Relaxed surfaces of TiO2 (P42/mnm)

Miller indices refer to the conventional cell with roughly a = 4.6 Å, c = 3.0 Å. A slab's termination, or an adsorbate's site, needn't be the most stable one. Unless it was free, the lattice is the bulk crystal's, which may come from another functional.

A (100) slab with NH3 added as an adsorbate (3 H, 1 N, 16 O and 8 Ti atoms), relaxed in r2SCAN with the first 14 atoms held:
28
Lattice="2.9537 4.5967 0 -2.9537 4.5967 0 0 0 23.3914" pbc="T T F"
O -1.477 3.912 6.051
O 1.477 3.912 6.051
Ti 0 4.412 7.022
Ti 0 9.009 7.022
O -1.477 5.616 7.806
O 1.477 5.616 7.806
O 0 3.231 8.412
O 0 7.827 8.412
Ti -1.477 6.748 9.26
Ti 1.477 6.748 9.26
O 0 1.364 10.153
O 0 5.961 10.153
O -1.477 3.662 10.739
O 1.477 3.662 10.739
Ti -0.017 4.461 11.63
Ti 0.02 9.06 11.632
O -1.478 5.531 12.49
O 1.477 5.512 12.461
O -0.022 3.296 13.086
O 0.02 7.892 13.087
Ti 1.476 6.714 13.793
Ti -1.478 6.765 13.977
O -0.037 1.537 14.835
O 0.035 6.131 14.833
H 2.285 4.346 15.538
H 0.673 4.352 15.534
N 1.477 3.726 15.576
H 1.473 3.241 16.464

A (100) slab (16 O and 8 Ti atoms), relaxed in r2SCAN with the first 14 atoms held:
24
Lattice="2.9537 4.5967 0 -2.9537 4.5967 0 0 0 23.3914" pbc="T T F"
O -1.477 3.912 6.051
O 1.477 3.912 6.051
Ti 0 4.412 7.022
Ti 0 9.009 7.022
O -1.477 5.616 7.806
O 1.477 5.616 7.806
O 0 3.231 8.412
O 0 7.827 8.412
Ti -1.477 6.748 9.26
Ti 1.477 6.748 9.26
O 0 1.364 10.153
O 0 5.961 10.153
O -1.477 3.662 10.739
O 1.477 3.662 10.739
Ti 0 4.448 11.632
Ti 0 9.045 11.632
O -1.477 5.525 12.48
O 1.477 5.524 12.483
O -0.001 3.314 13.084
O 0.001 7.911 13.084
Ti -1.477 6.707 13.87
Ti 1.477 6.708 13.871
O 0.001 1.612 14.842
O 0 6.209 14.842
